Crystal record: AgZn2GaS4 (Ama2)

This crystal was derived from AgZn2GaS4 (I-42m; itself a constructed crystal) by rearranging the Zn and Ag atoms into a pattern of space group Ama2.

How was it computed?
VASP relaxed the cell in HSE06, with PBE PAW potentials (S, Zn, Ga_d, Ag), a 450 eV cutoff, Gaussian smearing of 0.02 eV, 25% exact exchange screened at 0.2 1/Å, and energies, forces and stresses corrected to twice the k-points along each axis by r2SCAN's change. A copy was also relaxed with r2SCAN (VASP).

Computing times, on virtual CPUs of a shared Intel Xeon server
Method | k-points | One run
HSE06 (VASP) | 3×3×2 | 12 min on 16 CPUs
r2SCAN (VASP) | 4×4×3 | 3.3 min on 8 CPUs
mBJ (VASP) | 4×4×3 | 8.2 min on 1 CPU
r2SCAN-L (VASP) | 4×4×3 | 4.9 min on 2 CPUs
N12-SX (VASP) | 2×2×2 | 5.1 min on 6 CPUs
One run is the wall time to compute the 16-atom cell from scratch, at fixed geometry with those k-points, plus any analysis of its bands, orbitals and charges, which differs between methods. Semilocal runs correct the energies, forces and stresses of HSE06 (VASP) for a coarse k-mesh, and a single run's time leaves them out.

The formation energy's elemental references include the S8 molecule. The HSE06 k-mesh is coarse, which can put its gap about 0.05 eV off.

Where are the atoms?
{"space_group": "Ama2 (No. 40)", "abc_angstrom": [7.688, 7.751, 11.218], "angles": [90, 90, 90], "sites": [["S", "4b", 0.25, 0.4909, 0.1299], ["S", "4b", 0.25, 0.0018, 0.1358], ["S", "8c", 0.0059, 0.2396, 0.3687], ["Zn", "4a", 0, 0, 0.4987], ["Ag", "4a", 0, 0, 0.9963], ["Ga", "4b", 0.25, 0.235, 0.2506], ["Zn", "4b", 0.75, 0.2428, 0.2512]]}

What does the calculation predict?
Method | Band gap (eV) | Formation energy (eV/atom) | Volume per atom (Å³)
HSE06 | 1.51 | −0.734 | 20.89
r2SCAN | 0.83 | −0.757 | 20.61

In HSE06 the gap is direct in this ordered cell; the valence edge is mainly S p and Ag d; the conduction edge is mainly S s and Zn s. Local-orbital LDA in the program PySCF disagrees on the band gap, giving 0.03 eV. PBEsol+D3(BJ) in the program GPAW disagrees on the band gap, giving 0.27 eV.

What is known of its stability?
At 0 K, the machine-learned potential MACE-MPA-0 finds no imaginary vibration in a supercell of 64 atoms. In HSE06 another ordering, of space group Fmm2, lies 43 meV/atom lower.